Relaxed surfaces of TlO2H (Pnma)

Miller indices refer to the conventional cell with roughly a = 11.2 Å, b = 3.5 Å, c = 4.8 Å. A slab's termination, or an adsorbate's site, needn't be the most stable one. Unless it was free, the lattice is the bulk crystal's, which may come from another functional.

A (100) slab (4 H, 8 O and 4 Tl atoms), relaxed in r2SCAN+rVV10:
16
Lattice="3.446 0 0 0 4.8907 0 0 0 23.9895" pbc="T T F"
O 2.584 1.765 7.134
H 2.584 0.839 7.486
Tl 0.861 2.851 8.086
O 2.584 4.223 8.451
O 0.861 1.722 10.01
Tl 2.584 0.405 10.422
H 0.861 3.047 10.93
O 0.861 3.991 11.282
O 2.584 0.9 12.707
H 2.584 1.844 13.06
Tl 0.861 4.486 13.567
O 2.584 3.169 13.979
O 0.861 0.667 15.538
Tl 2.584 2.039 15.904
H 0.861 4.052 16.504
O 0.861 3.126 16.856
